Relaxed crystal structures

Rb2CrBr4 (P4/mmm), relaxed in r2SCAN+U:
{"group": "P4/mmm", "cell": {"a": 7.815, "c": 4.42}, "sites": [["Rb", "2e", 0, 0.5, 0.5], ["Cr", "1a", 0, 0, 0], ["Br", "4j", 0.2279, 0.2279, 0]]}

Rb2CrBr4 (I4/mmm), relaxed in r2SCAN+U:
{"group": "I4/mmm", "cell": {"a": 7.801, "c": 8.859}, "sites": [["Cr", "2a", 0, 0, 0], ["Rb", "4d", 0, 0.5, 0.25], ["Br", "8h", 0.2287, 0.2287, 0]]}

Rb2CrI4Br (I4mm), relaxed in r2SCAN+U:
{"group": "I4mm", "cell": {"a": 8.299, "c": 10.067}, "sites": [["Cr", "2a", 0, 0, 0.03], ["Br", "2a", 0, 0, 0.2666], ["Rb", "4b", 0, 0.5, 0.2437], ["I", "8c", 0.2298, 0.2298, 0.9918]]}

CrThI4Br2 (C2/c), relaxed in r2SCAN+U:
{"group": "C2/c", "cell": {"a": 7.508, "b": 12.468, "c": 14.248, "beta": 92.69}, "sites": [["Cr", "4e", 0, 0.3336, 0.25], ["Th", "4e", 0, 0.6809, 0.25], ["I", "8f", 0.1484, 0.4888, 0.3711], ["I", "8f", 0.1584, 0.1756, 0.3665], ["Br", "8f", 0.676, 0.3263, 0.3697]]}

Rb4Cr2I7Br2 (Cmm2), relaxed in r2SCAN+U:
{"group": "Cmm2", "cell": {"a": 11.714, "b": 11.597, "c": 9.868}, "sites": [["Cr", "2a", 0, 0, 0.038], ["Cr", "2b", 0, 0.5, 0.5439], ["I", "2a", 0, 0, 0.3017], ["I", "4d", 0.2321, 0, 0.0081], ["I", "4e", 0, 0.2345, 0.0101], ["I", "4e", 0, 0.2651, 0.5409], ["Br", "4d", 0.2851, 0, 0.5375], ["Rb", "4c", 0.25, 0.25, 0.2892], ["Rb", "4c", 0.25, 0.25, 0.7639]]}

Rb4Cr2I7Br2 (Pm), relaxed in r2SCAN+U:
{"group": "Pm", "cell": {"a": 8.253, "b": 8.275, "c": 9.787, "beta": 88.61}, "sites": [["Cr", "1a", 0, 0, 0.038], ["Cr", "1b", 0.5127, 0.5, 0.5425], ["I", "1a", 0.9832, 0, 0.3043], ["I", "2c", 0.2328, 0.232, 0.0088], ["I", "2c", 0.7674, 0.2328, 0.0064], ["I", "2c", 0.2787, 0.2678, 0.531], ["Br", "2c", 0.728, 0.2848, 0.5425], ["Rb", "1a", 0.5141, 0, 0.2826], ["Rb", "1b", 0.9905, 0.5, 0.2886], ["Rb", "1a", 0.5169, 0, 0.758], ["Rb", "1b", 0.9938, 0.5, 0.7597]]}
